Relaxed structures from a DFT study of HCN adsorbed on Rh(111)

They can include metastable forms and reference structures, such as a clean host or a free molecule. Learned potentials proposed many of the starting structures, and made any amorphous part.

A slab (CHNRh64), relaxed in rev-vdW-DF2 with the first 32 atoms held:
67
Lattice="10.7803 0 0 -5.3901 9.336 0 0 0 22.5" pbc="T T F"
Rh 0 1.556 6
Rh 2.695 1.556 6
Rh 5.39 1.556 6
Rh 8.085 1.556 6
Rh -1.347 3.89 6
Rh 1.347 3.89 6
Rh 4.043 3.89 6
Rh 6.738 3.89 6
Rh -2.695 6.224 6
Rh 0 6.224 6
Rh 2.695 6.224 6
Rh 5.39 6.224 6
Rh -4.043 8.558 6
Rh -1.348 8.558 6
Rh 1.348 8.558 6
Rh 4.043 8.558 6
Rh 1.347 0.778 8.2
Rh 4.043 0.778 8.2
Rh 6.738 0.778 8.2
Rh 9.433 0.778 8.2
Rh 0 3.112 8.2
Rh 2.695 3.112 8.2
Rh 5.39 3.112 8.2
Rh 8.085 3.112 8.2
Rh -1.347 5.446 8.2
Rh 1.347 5.446 8.2
Rh 4.043 5.446 8.2
Rh 6.738 5.446 8.2
Rh -2.695 7.78 8.2
Rh 0 7.78 8.2
Rh 2.695 7.78 8.2
Rh 5.39 7.78 8.2
Rh -0.005 0.009 10.376
Rh 2.686 0.01 10.369
Rh 5.381 0.002 10.361
Rh 8.081 0.002 10.363
Rh -1.34 2.329 10.38
Rh 1.343 2.338 10.366
Rh 4.025 2.334 10.373
Rh 6.731 2.333 10.367
Rh 0 4.662 10.369
Rh 2.692 4.664 10.361
Rh 5.376 4.664 10.361
Rh 8.085 4.661 10.361
Rh -1.356 7.002 10.366
Rh 1.34 7 10.364
Rh 4.032 7.005 10.366
Rh 6.727 7.014 10.367
Rh 5.376 1.558 12.533
Rh 8.071 1.552 12.532
Rh -1.403 3.917 12.525
Rh 4.044 3.903 12.526
Rh 6.718 3.889 12.528
Rh -2.713 6.224 12.525
Rh -0.016 6.245 12.531
Rh 2.679 6.223 12.533
Rh 5.375 6.217 12.526
Rh -4.055 8.516 12.525
Rh -1.341 8.543 12.529
Rh 1.342 8.562 12.528
Rh 4.019 8.554 12.529
Rh 2.73 1.532 12.633
Rh -0.023 1.562 12.641
Rh 1.329 3.939 12.614
N 1.471 1.619 14.168
C 0.863 2.781 14.198
H 0.387 3.185 15.104

A slab (CHNRh64), relaxed in rev-vdW-DF2 with the first 32 atoms held:
67
Lattice="10.7803 0 0 -5.3901 9.336 0 0 0 22.5" pbc="T T F"
Rh 0 1.556 6
Rh 2.695 1.556 6
Rh 5.39 1.556 6
Rh 8.085 1.556 6
Rh -1.347 3.89 6
Rh 1.347 3.89 6
Rh 4.043 3.89 6
Rh 6.738 3.89 6
Rh -2.695 6.224 6
Rh 0 6.224 6
Rh 2.695 6.224 6
Rh 5.39 6.224 6
Rh -4.043 8.558 6
Rh -1.348 8.558 6
Rh 1.348 8.558 6
Rh 4.043 8.558 6
Rh 1.347 0.778 8.2
Rh 4.043 0.778 8.2
Rh 6.738 0.778 8.2
Rh 9.433 0.778 8.2
Rh 0 3.112 8.2
Rh 2.695 3.112 8.2
Rh 5.39 3.112 8.2
Rh 8.085 3.112 8.2
Rh -1.347 5.446 8.2
Rh 1.347 5.446 8.2
Rh 4.043 5.446 8.2
Rh 6.738 5.446 8.2
Rh -2.695 7.78 8.2
Rh 0 7.78 8.2
Rh 2.695 7.78 8.2
Rh 5.39 7.78 8.2
Rh 5.387 0.002 10.361
Rh 8.076 0.003 10.366
Rh 10.769 0.001 10.358
Rh -1.348 2.346 10.375
Rh 1.345 2.343 10.377
Rh 4.037 2.337 10.361
Rh 6.737 2.339 10.364
Rh -2.689 4.668 10.368
Rh -0.002 4.672 10.351
Rh 2.688 4.67 10.36
Rh 5.384 4.668 10.369
Rh -1.345 7.001 10.374
Rh 1.34 7.001 10.364
Rh 4.009 6.987 10.402
Rh 6.729 7 10.36
Rh -2.706 9.335 10.361
Rh -0.006 1.521 12.526
Rh 2.697 1.543 12.531
Rh 5.388 1.561 12.526
Rh 8.089 1.573 12.531
Rh 4.08 3.866 12.529
Rh 6.752 3.895 12.531
Rh -2.743 6.247 12.527
Rh 5.375 6.224 12.533
Rh -4.061 8.558 12.525
Rh -1.366 8.577 12.53
Rh 1.337 8.609 12.529
Rh 4.029 8.556 12.527
Rh 1.369 3.803 12.592
Rh -1.354 3.897 12.615
Rh 2.723 6.243 12.611
Rh -0.087 6.291 12.597
N 1.298 5.441 13.913
C 0.167 4.758 14.067
H -0.245 4.507 15.055

A slab (CHNRh64), relaxed in rev-vdW-DF2 with the first 32 atoms held:
67
Lattice="10.7803 0 0 -5.3901 9.336 0 0 0 22.5" pbc="T T F"
Rh 0 1.556 6
Rh 2.695 1.556 6
Rh 5.39 1.556 6
Rh 8.085 1.556 6
Rh -1.347 3.89 6
Rh 1.347 3.89 6
Rh 4.043 3.89 6
Rh 6.738 3.89 6
Rh -2.695 6.224 6
Rh 0 6.224 6
Rh 2.695 6.224 6
Rh 5.39 6.224 6
Rh -4.043 8.558 6
Rh -1.348 8.558 6
Rh 1.348 8.558 6
Rh 4.043 8.558 6
Rh 1.347 0.778 8.2
Rh 4.043 0.778 8.2
Rh 6.738 0.778 8.2
Rh 9.433 0.778 8.2
Rh 0 3.112 8.2
Rh 2.695 3.112 8.2
Rh 5.39 3.112 8.2
Rh 8.085 3.112 8.2
Rh -1.347 5.446 8.2
Rh 1.347 5.446 8.2
Rh 4.043 5.446 8.2
Rh 6.738 5.446 8.2
Rh -2.695 7.78 8.2
Rh 0 7.78 8.2
Rh 2.695 7.78 8.2
Rh 5.39 7.78 8.2
Rh 5.383 0.009 10.358
Rh 8.083 0.008 10.361
Rh -1.351 2.339 10.369
Rh 1.343 2.332 10.364
Rh 4.035 2.34 10.366
Rh 6.734 2.37 10.402
Rh -0.006 4.671 10.361
Rh 2.692 4.669 10.361
Rh 5.387 4.675 10.364
Rh 8.08 4.673 10.359
Rh -1.357 7 10.377
Rh 1.343 7.011 10.361
Rh 4.045 7 10.374
Rh 6.733 7.002 10.351
Rh -5.387 9.331 10.368
Rh -2.706 9.33 10.375
Rh 0.003 1.541 12.531
Rh 2.682 1.544 12.531
Rh 5.385 1.568 12.527
Rh 8.078 1.568 12.533
Rh -1.308 3.869 12.53
Rh 1.341 3.889 12.526
Rh 3.992 3.873 12.528
Rh 0.013 6.229 12.531
Rh 2.67 6.23 12.529
Rh -1.32 8.581 12.526
Rh 1.339 8.573 12.525
Rh 4 8.587 12.527
Rh 6.735 3.855 12.611
Rh -2.609 6.249 12.592
Rh 5.29 6.265 12.598
Rh -4.052 8.56 12.616
N 6.714 5.482 13.912
C 6.748 6.802 14.069
H -4.02 7.28 15.059

A slab (CHNRh64), relaxed in rev-vdW-DF2 with the first 32 atoms held:
67
Lattice="10.7803 0 0 -5.3901 9.336 0 0 0 22.5" pbc="T T F"
Rh 0 1.556 6
Rh 2.695 1.556 6
Rh 5.39 1.556 6
Rh 8.085 1.556 6
Rh -1.347 3.89 6
Rh 1.347 3.89 6
Rh 4.043 3.89 6
Rh 6.738 3.89 6
Rh -2.695 6.224 6
Rh 0 6.224 6
Rh 2.695 6.224 6
Rh 5.39 6.224 6
Rh -4.043 8.558 6
Rh -1.348 8.558 6
Rh 1.348 8.558 6
Rh 4.043 8.558 6
Rh 1.347 0.778 8.2
Rh 4.043 0.778 8.2
Rh 6.738 0.778 8.2
Rh 9.433 0.778 8.2
Rh 0 3.112 8.2
Rh 2.695 3.112 8.2
Rh 5.39 3.112 8.2
Rh 8.085 3.112 8.2
Rh -1.347 5.446 8.2
Rh 1.347 5.446 8.2
Rh 4.043 5.446 8.2
Rh 6.738 5.446 8.2
Rh -2.695 7.78 8.2
Rh 0 7.78 8.2
Rh 2.695 7.78 8.2
Rh 5.39 7.78 8.2
Rh 2.693 0.002 10.358
Rh 5.384 0.002 10.364
Rh 1.344 2.341 10.363
Rh 4.036 2.338 10.358
Rh 6.726 2.34 10.364
Rh 9.424 2.339 10.363
Rh -0.001 4.67 10.363
Rh 2.701 4.671 10.375
Rh 5.381 4.678 10.371
Rh 8.073 4.673 10.366
Rh -1.353 7.004 10.367
Rh 1.355 6.997 10.394
Rh 4.044 6.998 10.364
Rh 6.725 7.001 10.37
Rh 2.693 9.334 10.365
Rh 5.381 9.335 10.367
Rh -0.012 1.566 12.524
Rh 2.679 1.553 12.521
Rh 5.369 1.569 12.532
Rh 8.067 1.569 12.526
Rh -1.365 3.901 12.529
Rh 1.295 3.874 12.532
Rh 6.744 3.882 12.537
Rh -2.718 6.232 12.532
Rh -0.023 6.231 12.533
Rh -4.044 8.574 12.522
Rh -1.361 8.565 12.529
Rh 1.323 8.578 12.533
Rh 4.027 8.614 12.533
Rh 4.034 3.858 12.623
Rh 5.404 6.244 12.627
Rh 2.645 6.256 12.638
C 3.526 5.017 14.191
N 4.128 6.181 14.169
H 3.028 4.616 15.087

A slab (CHNRh64), relaxed in rev-vdW-DF2 with the first 32 atoms held:
67
Lattice="10.7803 0 0 -5.3901 9.336 0 0 0 22.5" pbc="T T F"
Rh 0 1.556 6
Rh 2.695 1.556 6
Rh 5.39 1.556 6
Rh 8.085 1.556 6
Rh -1.347 3.89 6
Rh 1.347 3.89 6
Rh 4.043 3.89 6
Rh 6.738 3.89 6
Rh -2.695 6.224 6
Rh 0 6.224 6
Rh 2.695 6.224 6
Rh 5.39 6.224 6
Rh -4.043 8.558 6
Rh -1.348 8.558 6
Rh 1.348 8.558 6
Rh 4.043 8.558 6
Rh 1.347 0.778 8.2
Rh 4.043 0.778 8.2
Rh 6.738 0.778 8.2
Rh 9.433 0.778 8.2
Rh 0 3.112 8.2
Rh 2.695 3.112 8.2
Rh 5.39 3.112 8.2
Rh 8.085 3.112 8.2
Rh -1.347 5.446 8.2
Rh 1.347 5.446 8.2
Rh 4.043 5.446 8.2
Rh 6.738 5.446 8.2
Rh -2.695 7.78 8.2
Rh 0 7.78 8.2
Rh 2.695 7.78 8.2
Rh 5.39 7.78 8.2
Rh -1.347 2.344 10.367
Rh 1.346 2.336 10.368
Rh 4.041 2.333 10.363
Rh 6.735 2.334 10.362
Rh -2.695 4.677 10.374
Rh -0.002 4.677 10.371
Rh 2.689 4.671 10.362
Rh 5.389 4.669 10.361
Rh -4.033 7.002 10.373
Rh -1.354 7.006 10.366
Rh 1.332 6.996 10.378
Rh 4.039 7.001 10.367
Rh -5.384 9.331 10.361
Rh -2.7 9.332 10.359
Rh -0.009 9.33 10.372
Rh 2.688 9.33 10.362
Rh 0 1.55 12.527
Rh 2.697 1.558 12.533
Rh 5.39 1.577 12.532
Rh 8.085 1.553 12.522
Rh -1.345 3.844 12.525
Rh 1.356 3.883 12.533
Rh 4.034 3.896 12.529
Rh 6.715 3.877 12.528
Rh 2.696 6.222 12.534
Rh 5.389 6.222 12.531
Rh -4.061 8.572 12.529
Rh 1.383 8.58 12.522
Rh 4.045 8.557 12.528
Rh -2.74 6.205 12.632
Rh 0.012 6.222 12.639
Rh -1.349 8.611 12.621
N -1.483 6.28 14.167
C -0.878 7.445 14.195
H -0.407 7.847 15.105
